Relaxed structures from a DFT study of the etch step (*CH2)SiF2(CH3) + HF(g) + NH3(g) → *CH3 + NH3(g) + SiF3(CH3)(g) (HF breaking the last Si-C back bond, with NH3 as the proton's relay) on α-cristobalite SiO2(101) with 4.9 single silanols per nm²

They can include metastable forms, forms that only their symmetry keeps from distorting, and reference structures, such as a clean host or a free molecule. Many lattices were held, and may come from another functional. Learned potentials proposed many of the starting structures, and made any amorphous part.

A slab (2 C, 2 F, 20 H, 63 O and 33 Si atoms), relaxed in r2SCAN+rVV10 with the first 40 atoms held:
120
Lattice="12.8567 0 0 -2.0524 12.6918 0 0 0 25" pbc="T T F"
H 7.08 2.814 6
H 3.353 5.987 6
H -0.375 9.16 6
H 8.755 12.333 6
H 1.73 0.184 6.474
H 10.859 3.357 6.474
H 7.132 6.53 6.474
H 3.405 9.703 6.474
O 5.86 1.102 7.332
O 2.133 4.275 7.332
O 11.262 7.448 7.332
O 7.535 10.621 7.332
Si 6.589 2.542 7.355
Si 2.862 5.715 7.355
Si -0.866 8.888 7.355
Si 8.264 12.061 7.355
Si 2.254 0.295 7.843
O 9.267 0.518 7.774
Si 11.383 3.467 7.843
O 5.539 3.691 7.774
Si 7.656 6.64 7.843
O 1.812 6.864 7.774
Si 3.929 9.813 7.843
O 10.941 10.037 7.774
O 0 2.816 7.898
O 9.129 5.989 7.898
O 5.402 9.162 7.898
O 1.675 12.335 7.898
Si 5.232 0.017 8.345
O 2.383 1.84 8.29
Si 1.505 3.19 8.345
O 11.512 5.013 8.29
Si 10.634 6.363 8.345
O 7.785 8.186 8.29
Si 6.907 9.536 8.345
O 4.058 11.358 8.29
O 7.806 2.577 8.414
O 4.078 5.75 8.414
O 0.351 8.923 8.414
O 9.481 12.096 8.414
Si 9.11 1.723 8.847
Si 10.776 11.238 8.849
O 10.409 2.68 8.865
Si 5.379 4.891 8.853
O 6.68 5.848 8.865
Si 1.65 8.064 8.854
O 2.952 9.021 8.867
O -0.772 12.188 8.869
O 5.239 0.632 9.839
O 1.541 3.841 9.817
O 10.673 7.013 9.818
O 6.899 10.171 9.833
O 8.95 1.148 10.346
O 5.203 4.297 10.347
O 10.532 10.661 10.337
O 1.452 7.484 10.351
O 0.164 2.115 11.225
O 9.205 5.339 11.201
Si 4.613 0.403 11.308
Si 0.892 3.562 11.261
Si 9.997 6.751 11.252
O 5.474 8.52 11.29
Si 6.262 9.935 11.298
O 1.78 11.674 11.326
O -0.169 4.733 11.601
O 8.977 7.951 11.593
O 3.594 1.61 11.653
O 5.262 11.141 11.688
Si 9.46 1.375 11.866
Si 5.694 4.515 11.877
Si 1.935 7.658 11.888
Si 11.063 10.824 11.855
O -0.328 10.162 11.985
O 10.928 0.758 12.117
O 7.168 3.901 12.128
O 3.41 7.046 12.105
O 9.575 2.943 12.24
O 5.809 6.083 12.232
O 2.035 9.215 12.311
O -1.632 12.378 12.268
O 5.797 0.449 12.409
Si 12.484 1.09 12.369
O 2.055 3.62 12.381
Si 8.712 4.302 12.352
O 11.154 6.746 12.384
Si 4.948 7.443 12.389
O 7.453 9.949 12.396
Si 1.184 10.587 12.366
Si -0.391 5.867 12.739
O 8.412 0.615 12.823
Si 3.367 2.758 12.778
O 4.66 3.732 12.846
O 0.889 6.851 12.829
Si 8.756 9.063 12.751
O 10.041 10.047 12.841
Si 5.082 12.303 12.814
O -0.135 1.778 13.829
O 8.937 5 13.811
O 1.308 11.294 13.823
O 5.102 8.051 13.884
H 9.848 4.968 14.143
H 0.778 1.754 14.157
O 2.982 2.119 14.217
O -0.754 5.152 14.159
H 6.002 8.161 14.218
O 8.42 8.332 14.165
H -0.376 4.279 14.321
H 8.715 7.419 14.272
C 4.88 11.68 14.531
H 3.581 1.49 14.644
H 6.863 2.416 14.572
H 1.058 10.806 14.61
H 4.143 10.868 14.552
H 5.838 11.259 14.865
H 8.276 1.897 15.495
C 7.185 1.959 15.513
F 4.824 0.485 15.62
Si 6.422 0.301 15.722
H 6.891 2.622 16.331
F 4.607 12.469 17.207

A slab (2 C, 2 F, 20 H, 63 O and 33 Si atoms), relaxed in r2SCAN+rVV10 with the first 40 atoms held:
120
Lattice="12.8567 0 0 -2.0524 12.6918 0 0 0 27.5" pbc="T T F"
H 7.08 2.814 6
H 3.353 5.987 6
H -0.375 9.16 6
H 8.755 12.333 6
H 1.73 0.184 6.474
H 10.859 3.357 6.474
H 7.132 6.53 6.474
H 3.405 9.703 6.474
O 5.86 1.102 7.332
O 2.133 4.275 7.332
O 11.262 7.448 7.332
O 7.535 10.621 7.332
Si 6.589 2.542 7.355
Si 2.862 5.715 7.355
Si -0.866 8.888 7.355
Si 8.264 12.061 7.355
Si 2.254 0.295 7.843
O 9.267 0.518 7.773
Si 11.383 3.467 7.843
O 5.539 3.691 7.773
Si 7.656 6.64 7.843
O 1.812 6.864 7.773
Si 3.929 9.813 7.843
O 10.941 10.037 7.773
O 0 2.816 7.898
O 9.129 5.989 7.898
O 5.402 9.162 7.898
O 1.675 12.335 7.898
Si 5.232 0.017 8.345
O 2.383 1.84 8.29
Si 1.505 3.19 8.345
O 11.512 5.013 8.29
Si 10.634 6.363 8.345
O 7.785 8.186 8.29
Si 6.907 9.536 8.345
O 4.058 11.358 8.29
O 7.806 2.577 8.414
O 4.078 5.75 8.414
O 0.351 8.923 8.414
O 9.481 12.096 8.414
Si 9.11 1.722 8.847
Si 10.776 11.238 8.849
O 10.409 2.68 8.864
Si 5.379 4.891 8.853
O 6.68 5.849 8.865
Si 1.65 8.064 8.854
O 2.953 9.021 8.868
O -0.772 12.188 8.869
O 5.24 0.634 9.838
O 1.542 3.841 9.818
O 10.675 7.012 9.819
O 6.902 10.17 9.833
O 8.949 1.145 10.345
O 5.201 4.297 10.347
O 1.449 7.485 10.35
O 10.533 10.657 10.336
O 0.17 2.114 11.228
O 9.212 5.335 11.203
Si 4.617 0.402 11.309
Si 0.897 3.561 11.264
Si 10.003 6.748 11.254
O 5.483 8.515 11.29
Si 6.269 9.931 11.299
O 1.786 11.672 11.324
O -0.163 4.732 11.607
O 8.982 7.947 11.599
O 3.596 1.606 11.655
O 5.266 11.135 11.688
Si 9.463 1.371 11.864
Si 5.696 4.512 11.876
Si 1.938 7.657 11.885
Si 11.069 10.822 11.852
O -0.322 10.159 11.978
O 10.931 0.753 12.111
O 7.171 3.898 12.122
O 3.413 7.043 12.091
O 9.578 2.939 12.24
O 5.812 6.079 12.236
O 2.041 9.214 12.308
O -1.626 12.376 12.262
O 5.804 0.445 12.407
Si 12.486 1.085 12.367
O 2.061 3.619 12.383
Si 8.715 4.298 12.351
O 11.16 6.744 12.385
Si 4.949 7.439 12.386
O 7.46 9.946 12.396
Si 1.189 10.585 12.362
Si -0.385 5.867 12.743
O 8.417 0.609 12.822
Si 3.371 2.755 12.78
O 4.665 3.728 12.846
O 0.895 6.851 12.83
Si 8.764 9.062 12.755
O 10.048 10.046 12.842
Si 5.087 12.298 12.814
O -0.136 1.767 13.83
O 8.935 4.994 13.812
O 1.31 11.293 13.819
O 5.093 8.048 13.882
H 9.844 4.96 14.147
H 0.776 1.744 14.159
O 2.987 2.117 14.22
O -0.75 5.157 14.165
H 5.99 8.16 14.222
O 8.428 8.337 14.173
H -0.363 4.29 14.338
H 8.722 7.424 14.282
C 4.885 11.675 14.531
H 3.587 1.487 14.645
H 6.862 2.407 14.56
H 1.059 10.802 14.605
H 4.15 10.861 14.553
H 5.844 11.259 14.866
H 8.269 1.902 15.499
C 7.178 1.957 15.507
F 4.824 0.476 15.621
Si 6.423 0.297 15.72
H 6.872 2.623 16.318
F 4.609 12.47 17.206

A slab (2 C, 3 F, 24 H, 1 N, 63 O and 33 Si atoms), relaxed in r2SCAN+rVV10 with the first 40 atoms held:
126
Lattice="12.8567 0 0 -2.0524 12.6918 0 0 0 27.5" pbc="T T F"
H 7.08 2.814 6
H 3.353 5.987 6
H -0.375 9.16 6
H 8.755 12.333 6
H 1.73 0.184 6.474
H 10.859 3.357 6.474
H 7.132 6.53 6.474
H 3.405 9.703 6.474
O 5.86 1.102 7.332
O 2.133 4.275 7.332
O 11.262 7.448 7.332
O 7.535 10.621 7.332
Si 6.589 2.542 7.355
Si 2.862 5.715 7.355
Si -0.866 8.888 7.355
Si 8.264 12.061 7.355
Si 2.254 0.295 7.843
O 9.267 0.518 7.773
Si 11.383 3.467 7.843
O 5.539 3.691 7.773
Si 7.656 6.64 7.843
O 1.812 6.864 7.773
Si 3.929 9.813 7.843
O 10.941 10.037 7.773
O 0 2.816 7.898
O 9.129 5.989 7.898
O 5.402 9.162 7.898
O 1.675 12.335 7.898
Si 5.232 0.017 8.345
O 2.383 1.84 8.29
Si 1.505 3.19 8.345
O 11.512 5.013 8.29
Si 10.634 6.363 8.345
O 7.785 8.186 8.29
Si 6.907 9.536 8.345
O 4.058 11.358 8.29
O 7.806 2.577 8.414
O 4.078 5.75 8.414
O 0.351 8.923 8.414
O 9.481 12.096 8.414
Si 1.648 8.064 8.845
Si 9.109 1.72 8.858
O 10.41 2.679 8.863
Si 5.379 4.891 8.852
O 6.679 5.852 8.866
O 2.953 9.019 8.871
Si 10.777 11.239 8.851
O -0.77 12.187 8.869
O 5.194 0.627 9.836
O 1.552 3.86 9.809
O 10.688 7.025 9.814
O 6.917 10.165 9.831
O 1.437 7.461 10.331
O 10.549 10.673 10.348
O 8.954 1.165 10.368
O 5.205 4.309 10.351
O 0.226 2.119 11.227
O 9.225 5.358 11.191
Si 0.921 3.58 11.259
Si 10.018 6.767 11.251
Si 6.288 10.009 11.307
Si 4.672 0.472 11.354
O 5.456 8.609 11.357
O 1.855 11.739 11.534
O -0.16 4.736 11.6
O 9.002 7.969 11.596
O 5.337 11.256 11.642
O 3.639 1.669 11.699
Si 9.488 1.397 11.886
Si 5.718 4.548 11.87
Si 1.939 7.637 11.852
Si 11.096 10.838 11.863
O -0.284 10.19 11.969
O 10.969 0.79 12.091
O 7.188 3.932 12.112
O 3.418 7.021 12.063
O 9.605 2.973 12.24
O 5.851 6.133 12.188
O 5.93 0.6 12.341
Si 8.733 4.323 12.344
O 2.074 9.193 12.268
O -1.601 12.39 12.287
Si 12.52 1.107 12.371
O 2.083 3.681 12.374
O 11.179 6.755 12.382
Si 4.943 7.451 12.355
O 7.489 9.982 12.392
Si 1.217 10.56 12.428
Si -0.376 5.866 12.74
Si 3.394 2.831 12.808
O 0.912 6.853 12.832
Si 8.782 9.084 12.752
O 10.082 10.048 12.849
Si 5.126 12.368 12.842
O 8.49 0.641 12.894
O 4.674 3.824 12.867
O -0.113 1.812 13.825
O 8.946 5.045 13.794
O 5.011 7.983 13.912
O 1.269 10.893 14.023
H 4.053 10.767 14.119
H 0.794 1.793 14.171
H 9.84 4.977 14.16
O -0.709 5.159 14.17
H 5.897 8.204 14.237
O 8.421 8.347 14.159
O 2.993 2.224 14.253
H -0.388 4.257 14.295
H 8.705 7.429 14.254
H 1.682 11.729 14.327
C 4.746 11.564 14.429
H 3.617 1.624 14.699
H 5.65 11.05 14.788
F 4.704 0.248 14.893
H 3.596 8.612 14.898
H 2.19 9.577 14.911
H 7.307 1.894 15.44
N 2.867 9.044 15.496
H 8.414 0.635 15.947
Si 3.985 12.563 15.94
H 2.383 8.331 16.034
H 3.324 9.743 16.125
C 7.44 1.08 16.164
F 3.955 11.109 16.804
F 5.086 0.521 17.131
H 7.449 1.525 17.16

A slab (2 C, 3 F, 24 H, 1 N, 63 O and 33 Si atoms), relaxed in r2SCAN+rVV10 with the first 40 atoms held:
126
Lattice="12.8567 0 0 -2.0524 12.6918 0 0 0 27.5" pbc="T T F"
H 7.08 2.814 6
H 3.353 5.987 6
H -0.375 9.16 6
H 8.755 12.333 6
H 1.73 0.184 6.474
H 10.859 3.357 6.474
H 7.132 6.53 6.474
H 3.405 9.703 6.474
O 5.86 1.102 7.332
O 2.133 4.275 7.332
O 11.262 7.448 7.332
O 7.535 10.621 7.332
Si 6.589 2.542 7.355
Si 2.862 5.715 7.355
Si -0.866 8.888 7.355
Si 8.264 12.061 7.355
Si 2.254 0.295 7.843
O 9.267 0.518 7.773
Si 11.383 3.467 7.843
O 5.539 3.691 7.773
Si 7.656 6.64 7.843
O 1.812 6.864 7.773
Si 3.929 9.813 7.843
O 10.941 10.037 7.773
O 0 2.816 7.898
O 9.129 5.989 7.898
O 5.402 9.162 7.898
O 1.675 12.335 7.898
Si 5.232 0.017 8.345
O 2.383 1.84 8.29
Si 1.505 3.19 8.345
O 11.512 5.013 8.29
Si 10.634 6.363 8.345
O 7.785 8.186 8.29
Si 6.907 9.536 8.345
O 4.058 11.358 8.29
O 7.806 2.577 8.414
O 4.078 5.75 8.414
O 0.351 8.923 8.414
O 9.481 12.096 8.414
Si 9.109 1.721 8.849
Si 1.648 8.062 8.849
O 10.408 2.68 8.864
Si 5.379 4.892 8.851
O 6.68 5.849 8.865
O 2.953 9.017 8.867
Si 10.778 11.238 8.853
O -0.774 12.191 8.867
O 5.222 0.624 9.846
O 1.544 3.853 9.811
O 10.68 7.025 9.814
O 6.914 10.17 9.829
O 1.443 7.441 10.327
O 10.549 10.667 10.345
O 8.94 1.155 10.351
O 5.208 4.31 10.351
O 0.172 2.138 11.23
O 9.217 5.366 11.199
Si 4.623 0.429 11.338
Si 0.905 3.581 11.258
Si 10.01 6.778 11.252
O 5.458 8.574 11.318
Si 6.272 9.976 11.295
O 1.766 11.723 11.407
O -0.154 4.756 11.599
O 8.992 7.976 11.601
O 5.296 11.207 11.645
O 3.619 1.66 11.665
Si 1.944 7.657 11.849
Si 9.463 1.389 11.866
Si 5.713 4.556 11.87
Si 11.097 10.838 11.862
O -0.298 10.183 11.99
O 10.934 0.769 12.092
O 7.181 3.934 12.129
O 3.413 7.022 12.077
O 9.591 2.963 12.223
O 5.842 6.129 12.205
O 2.081 9.217 12.205
Si 8.73 4.321 12.34
O -1.616 12.4 12.264
O 5.831 0.498 12.412
Si 12.487 1.101 12.359
O 2.075 3.654 12.369
O 11.169 6.766 12.384
Si 4.937 7.459 12.371
O 7.462 9.975 12.394
Si 1.219 10.579 12.422
Si -0.374 5.89 12.734
Si 3.399 2.81 12.779
O 0.905 6.882 12.833
Si 8.771 9.098 12.752
O 10.058 10.072 12.845
Si 5.099 12.327 12.819
O 8.426 0.651 12.853
O 4.673 3.811 12.865
O -0.152 1.796 13.822
O 8.962 5.012 13.806
O 5.039 8.026 13.897
O 1.363 11.062 13.944
H 9.879 4.997 14.122
H 0.729 1.68 14.205
O 3.095 2.123 14.215
O -0.72 5.172 14.16
H 5.929 8.22 14.22
O 8.419 8.373 14.168
H -0.39 4.271 14.278
H 8.743 7.473 14.29
H 6.528 2.278 14.439
H 4.1 10.817 14.446
C 4.912 11.548 14.467
H 1.668 10.333 14.567
H 5.837 11.039 14.755
H 3.488 2.483 15.018
H 3.164 8.629 15.027
H 1.612 8.142 15.143
H 7.268 3.694 15.194
H 4.671 12.283 15.238
C 7.024 2.639 15.345
N 2.246 8.904 15.372
H 7.961 2.089 15.461
H 2.304 8.945 16.383
F 4.487 2.995 16.52
Si 5.951 2.421 16.793
F 5.745 0.908 17.186
F 6.469 3.168 18.08

A slab (2 C, 3 F, 24 H, 1 N, 63 O and 33 Si atoms), relaxed in r2SCAN+rVV10 with the first 40 atoms held:
126
Lattice="12.8567 0 0 -2.0524 12.6918 0 0 0 27.5" pbc="T T F"
H 7.08 2.814 6
H 3.353 5.987 6
H -0.375 9.16 6
H 8.755 12.333 6
H 1.73 0.184 6.474
H 10.859 3.357 6.474
H 7.132 6.53 6.474
H 3.405 9.703 6.474
O 5.86 1.102 7.332
O 2.133 4.275 7.332
O 11.262 7.448 7.332
O 7.535 10.621 7.332
Si 6.589 2.542 7.355
Si 2.862 5.715 7.355
Si -0.866 8.888 7.355
Si 8.264 12.061 7.355
Si 2.254 0.295 7.843
O 9.267 0.518 7.773
Si 11.383 3.467 7.843
O 5.539 3.691 7.773
Si 7.656 6.64 7.843
O 1.812 6.864 7.773
Si 3.929 9.813 7.843
O 10.941 10.037 7.773
O 0 2.816 7.898
O 9.129 5.989 7.898
O 5.402 9.162 7.898
O 1.675 12.335 7.898
Si 5.232 0.017 8.345
O 2.383 1.84 8.29
Si 1.505 3.19 8.345
O 11.512 5.013 8.29
Si 10.634 6.363 8.345
O 7.785 8.186 8.29
Si 6.907 9.536 8.345
O 4.058 11.358 8.29
O 7.806 2.577 8.414
O 4.078 5.75 8.414
O 0.351 8.923 8.414
O 9.481 12.096 8.414
Si 9.109 1.722 8.848
O 10.408 2.68 8.864
Si 5.378 4.889 8.85
O 6.679 5.849 8.866
Si 1.651 8.067 8.852
O 2.957 9.018 8.868
Si 10.776 11.237 8.852
O -0.774 12.188 8.867
O 5.246 0.646 9.832
O 1.547 3.841 9.817
O 10.678 7.005 9.824
O 6.899 10.169 9.833
O 8.946 1.15 10.348
O 5.191 4.283 10.338
O 10.526 10.662 10.339
O 1.46 7.494 10.356
O 0.158 2.121 11.224
O 9.209 5.336 11.212
Si 4.608 0.389 11.295
Si 0.901 3.559 11.261
Si 10.007 6.744 11.261
O 5.491 8.522 11.313
Si 6.274 9.944 11.303
O 1.78 11.661 11.264
O 3.586 1.595 11.646
O -0.148 4.744 11.598
O 8.991 7.946 11.607
O 5.266 11.139 11.691
Si 9.454 1.371 11.869
Si 5.687 4.49 11.865
Si 1.937 7.693 11.888
Si 11.08 10.826 11.854
O -0.31 10.173 11.952
O 10.923 0.755 12.113
O 7.165 3.886 12.107
O 3.407 7.065 12.137
O 9.575 2.94 12.249
O 5.801 6.063 12.21
O 2.044 9.237 12.332
O -1.633 12.384 12.262
O 5.791 0.439 12.399
Si 12.479 1.09 12.366
O 2.063 3.616 12.382
Si 8.704 4.293 12.351
O 11.165 6.731 12.396
Si 4.96 7.427 12.379
O 7.47 9.957 12.392
Si 1.191 10.624 12.374
Si -0.371 5.865 12.743
O 8.403 0.613 12.824
Si 3.365 2.734 12.778
O 4.657 3.716 12.843
O 0.901 6.872 12.843
Si 8.771 9.071 12.754
O 10.061 10.042 12.844
Si 5.071 12.299 12.822
O -0.143 1.792 13.821
O 8.899 4.991 13.816
O 1.28 11.357 13.793
O 5.131 7.987 13.903
H 0.76 1.727 14.171
O 2.978 2.103 14.217
H 9.791 4.932 14.185
O -0.668 5.144 14.175
H 6.037 8.148 14.205
O 8.401 8.344 14.166
H -0.378 4.226 14.264
H 8.731 7.447 14.296
C 4.87 11.671 14.533
H 3.54 1.423 14.619
H 6.868 2.394 14.603
H 1.56 10.869 14.608
H 4.126 10.865 14.573
H 1.898 7.243 14.854
H 5.829 11.257 14.871
H 3.495 7.604 15.067
C 7.179 1.93 15.544
H 8.27 1.857 15.532
N 2.566 7.682 15.483
F 4.809 0.486 15.622
Si 6.398 0.275 15.738
H 2.316 9.005 15.674
F 2.17 10.064 15.815
H 6.887 2.592 16.363
H 2.559 7.167 16.357
F 4.587 12.439 17.218

A slab (2 C, 3 F, 24 H, 1 N, 63 O and 33 Si atoms), relaxed in r2SCAN+rVV10 with the first 40 atoms held:
126
Lattice="12.8567 0 0 -2.0524 12.6918 0 0 0 27.5" pbc="T T F"
H 7.08 2.814 6
H 3.353 5.987 6
H -0.375 9.16 6
H 8.755 12.333 6
H 1.73 0.184 6.474
H 10.859 3.357 6.474
H 7.132 6.53 6.474
H 3.405 9.703 6.474
O 5.86 1.102 7.332
O 2.133 4.275 7.332
O 11.262 7.448 7.332
O 7.535 10.621 7.332
Si 6.589 2.542 7.355
Si 2.862 5.715 7.355
Si -0.866 8.888 7.355
Si 8.264 12.061 7.355
Si 2.254 0.295 7.843
O 9.267 0.518 7.773
Si 11.383 3.467 7.843
O 5.539 3.691 7.773
Si 7.656 6.64 7.843
O 1.812 6.864 7.773
Si 3.929 9.813 7.843
O 10.941 10.037 7.773
O 0 2.816 7.898
O 9.129 5.989 7.898
O 5.402 9.162 7.898
O 1.675 12.335 7.898
Si 5.232 0.017 8.345
O 2.383 1.84 8.29
Si 1.505 3.19 8.345
O 11.512 5.013 8.29
Si 10.634 6.363 8.345
O 7.785 8.186 8.29
Si 6.907 9.536 8.345
O 4.058 11.358 8.29
O 7.806 2.577 8.414
O 4.078 5.75 8.414
O 0.351 8.923 8.414
O 9.481 12.096 8.414
Si 9.109 1.721 8.848
O 10.408 2.68 8.864
Si 5.379 4.89 8.851
O 6.678 5.85 8.865
Si 1.652 8.066 8.857
O 2.956 9.02 8.866
Si 10.776 11.237 8.851
O -0.774 12.189 8.867
O 5.237 0.65 9.83
O 1.534 3.841 9.819
O 10.662 7.014 9.82
O 6.907 10.171 9.829
O 8.944 1.142 10.347
O 5.201 4.288 10.341
O 10.532 10.659 10.338
O 1.476 7.496 10.362
O 0.118 2.154 11.237
O 9.17 5.374 11.222
Si 4.586 0.424 11.29
Si 0.871 3.588 11.262
Si 9.979 6.777 11.256
O 5.446 8.562 11.31
Si 6.249 9.97 11.285
O 1.75 11.701 11.292
O 3.576 1.643 11.623
O -0.17 4.781 11.588
O 8.968 7.99 11.589
O 5.259 11.197 11.624
Si 9.442 1.39 11.868
Si 5.677 4.52 11.872
Si 1.924 7.706 11.908
Si 11.067 10.845 11.857
O -0.328 10.19 11.995
O 10.902 0.767 12.139
O 7.149 3.914 12.149
O 9.561 2.963 12.213
O 5.792 6.098 12.194
O 3.397 7.092 12.182
O -1.645 12.407 12.242
O 2.037 9.263 12.308
O 5.771 0.48 12.393
Si 12.461 1.108 12.374
O 2.029 3.636 12.39
Si 8.695 4.316 12.36
O 11.132 6.77 12.391
Si 4.949 7.458 12.39
O 7.43 9.987 12.394
Si 1.181 10.641 12.387
Si -0.402 5.902 12.737
Si 8.741 9.108 12.74
O 8.378 0.648 12.832
Si 3.346 2.771 12.767
O 4.628 3.761 12.842
O 0.869 6.897 12.834
O 10.027 10.081 12.843
Si 5.053 12.332 12.774
O -0.15 1.78 13.839
O 8.932 4.978 13.833
O 1.325 11.359 13.815
O 5.209 8.03 13.902
H 9.85 4.959 14.144
O -0.763 5.169 14.149
H 6.148 8.128 14.134
O 8.355 8.379 14.15
H 0.761 1.732 14.17
O 2.976 2.108 14.199
H -0.37 4.302 14.308
H 8.771 7.529 14.336
H 4.005 10.854 14.357
C 4.822 11.584 14.438
H 3.554 1.429 14.576
H 1.289 10.801 14.633
H 5.738 11.039 14.703
H 7.421 2.207 15.118
H 4.115 8.592 15.519
F 4.961 0.577 15.63
Si 6.471 0.065 15.794
F 1.373 9.806 15.862
H 8.616 1.24 15.985
C 7.562 1.53 15.967
H 2.33 9.409 16.056
N 3.608 8.912 16.347
H 4.149 9.647 16.793
H 7.336 2.079 16.884
H 3.547 8.134 16.995
F 4.409 11.917 17.16

A slab (2 C, 3 F, 24 H, 1 N, 63 O and 33 Si atoms), relaxed in r2SCAN+rVV10 with the first 40 atoms held:
126
Lattice="12.8567 0 0 -2.0524 12.6918 0 0 0 27.5" pbc="T T F"
H 7.08 2.814 6
H 3.353 5.987 6
H -0.375 9.16 6
H 8.755 12.333 6
H 1.73 0.184 6.474
H 10.859 3.357 6.474
H 7.132 6.53 6.474
H 3.405 9.703 6.474
O 5.86 1.102 7.332
O 2.133 4.275 7.332
O 11.262 7.448 7.332
O 7.535 10.621 7.332
Si 6.589 2.542 7.355
Si 2.862 5.715 7.355
Si -0.866 8.888 7.355
Si 8.264 12.061 7.355
Si 2.254 0.295 7.843
O 9.267 0.518 7.773
Si 11.383 3.467 7.843
O 5.539 3.691 7.773
Si 7.656 6.64 7.843
O 1.812 6.864 7.773
Si 3.929 9.813 7.843
O 10.941 10.037 7.773
O 0 2.816 7.898
O 9.129 5.989 7.898
O 5.402 9.162 7.898
O 1.675 12.335 7.898
Si 5.232 0.017 8.345
O 2.383 1.84 8.29
Si 1.505 3.19 8.345
O 11.512 5.013 8.29
Si 10.634 6.363 8.345
O 7.785 8.186 8.29
Si 6.907 9.536 8.345
O 4.058 11.358 8.29
O 7.806 2.577 8.414
O 4.078 5.75 8.414
O 0.351 8.923 8.414
O 9.481 12.096 8.414
Si 9.11 1.723 8.845
Si 1.643 8.062 8.845
O 10.409 2.68 8.864
Si 5.379 4.894 8.858
O 6.681 5.849 8.864
O 2.953 9.013 8.87
Si 10.78 11.237 8.852
O -0.773 12.192 8.866
O 5.243 0.624 9.842
O 1.558 3.846 9.816
O 10.67 7.02 9.816
O 6.913 10.138 9.847
O 8.952 1.15 10.345
O 1.371 7.452 10.313
O 10.574 10.663 10.345
O 5.21 4.337 10.37
O 0.188 2.113 11.21
O 9.216 5.353 11.211
Si 4.633 0.389 11.318
Si 0.914 3.558 11.259
Si 10.016 6.761 11.261
Si 6.305 9.914 11.326
O 5.498 8.512 11.359
O 1.809 11.662 11.362
O -0.155 4.718 11.605
O 9.004 7.959 11.629
O 3.616 1.597 11.663
O 5.313 11.143 11.678
Si 1.928 7.605 11.819
Si 9.486 1.39 11.854
Si 5.698 4.534 11.905
O 3.399 6.949 11.902
Si -1.734 10.836 11.861
O -0.272 10.177 12.006
O 10.951 0.764 12.094
O 7.177 3.92 12.136
O 9.592 2.957 12.229
O 2.1 9.159 12.223
O 5.799 6.091 12.331
O -1.587 12.397 12.26
O 5.835 0.452 12.404
Si 12.507 1.092 12.354
O 2.073 3.606 12.386
Si 8.723 4.313 12.355
O 11.185 6.741 12.379
Si 4.873 7.417 12.383
O 7.496 9.942 12.422
Si 1.259 10.534 12.395
Si -0.371 5.854 12.741
O 8.444 0.635 12.826
Si 3.385 2.745 12.784
O 0.921 6.824 12.822
Si 8.819 9.079 12.789
O 10.084 10.085 12.845
Si 5.126 12.314 12.787
O 4.673 3.722 12.861
O -0.133 1.791 13.815
O 8.939 4.994 13.824
O 4.845 8.009 13.893
O 1.444 11.086 13.902
H 9.857 5.017 14.135
H 0.771 1.744 14.162
O 3.005 2.099 14.225
O -0.738 5.136 14.159
H 8.584 7.414 14.247
H 3.998 8.391 14.208
O 8.624 8.378 14.238
H -0.395 4.242 14.291
H 1.836 10.449 14.529
H 4.2 10.857 14.492
C 4.959 11.648 14.491
H 3.596 1.448 14.627
H 5.928 11.197 14.747
H 7.21 2.362 14.854
F 2.876 9.204 15.253
F 4.994 0.508 15.682
H 8.551 1.637 15.739
Si 6.565 0.197 15.764
C 7.469 1.792 15.752
H 5.542 8.851 16.023
H 3.746 9.194 16.005
H 7.212 2.398 16.625
N 4.82 9.144 16.68
H 5.052 10.058 17.062
F 4.693 12.174 17.197
H 4.778 8.468 17.435
